Relaxed crystal structures

Hg4PoS3 (P-43m), relaxed in r2SCAN+rVV10:
{"group": "P-43m", "cell": {"a": 6.105}, "sites": [["Hg", "4e", 0.2678, 0.2678, 0.2678], ["Po", "1a", 0, 0, 0], ["S", "3c", 0, 0.5, 0.5]]}

Hg2PoS (R3m), relaxed in r2SCAN+rVV10:
{"group": "R3m", "cell": {"a": 4.438, "c": 22.117}, "sites": [["Hg", "3a", 0, 0, 0], ["S", "3a", 0, 0, 0.1141], ["Hg", "3a", 0, 0, 0.4774], ["Po", "3a", 0, 0, 0.6091]]}

LiBiHg4S3 (P-43m), relaxed in r2SCAN+rVV10:
{"group": "P-43m", "cell": {"a": 6.232}, "sites": [["Li", "1b", 0.5, 0.5, 0.5], ["Hg", "4e", 0.2497, 0.2497, 0.2497], ["Bi", "1a", 0, 0, 0], ["S", "3c", 0, 0.5, 0.5]]}

AgBiHg4S3 (P-43m), relaxed in r2SCAN+rVV10:
{"group": "P-43m", "cell": {"a": 6.283}, "sites": [["Ag", "1b", 0.5, 0.5, 0.5], ["Hg", "4e", 0.2477, 0.2477, 0.2477], ["Bi", "1a", 0, 0, 0], ["S", "3c", 0, 0.5, 0.5]]}

Hg2PoS (F-43m), relaxed in r2SCAN+rVV10:
{"group": "F-43m", "cell": {"a": 12.633}, "sites": [["Hg", "4a", 0, 0, 0], ["Hg", "4b", 0.5, 0.5, 0.5], ["Hg", "24g", 0.0224, 0.25, 0.25], ["S", "16e", 0.124, 0.124, 0.124], ["Po", "16e", 0.6284, 0.6284, 0.6284]]}

Hg6SiPo4S4 (F-43m), relaxed in r2SCAN+rVV10:
{"group": "F-43m", "cell": {"a": 12.243}, "sites": [["Si", "4a", 0, 0, 0], ["Hg", "24g", -0.0179, 0.25, 0.25], ["S", "16e", 0.1029, 0.1029, 0.1029], ["Po", "16e", 0.6001, 0.6001, 0.6001]]}

BiHg4GaS4 (F-43m), relaxed in r2SCAN+rVV10:
{"group": "F-43m", "cell": {"a": 11.166}, "sites": [["Bi", "4a", 0, 0, 0], ["Ga", "4b", 0.5, 0.5, 0.5], ["Hg", "16e", 0.1384, 0.1384, 0.1384], ["S", "16e", 0.378, 0.378, 0.378]]}

TlBiHg4S4 (F-43m), relaxed in r2SCAN+rVV10:
{"group": "F-43m", "cell": {"a": 11.479}, "sites": [["Bi", "4a", 0, 0, 0], ["Tl", "4b", 0.5, 0.5, 0.5], ["Hg", "16e", 0.1362, 0.1362, 0.1362], ["S", "16e", 0.368, 0.368, 0.368]]}

Hg2PoS (I-42d), relaxed in r2SCAN+rVV10:
{"group": "I-42d", "cell": {"a": 6.334, "c": 12.447}, "sites": [["Hg", "8d", 0.2947, 0.25, 0.125], ["Po", "4a", 0, 0, 0], ["S", "4b", 0, 0, 0.5]]}
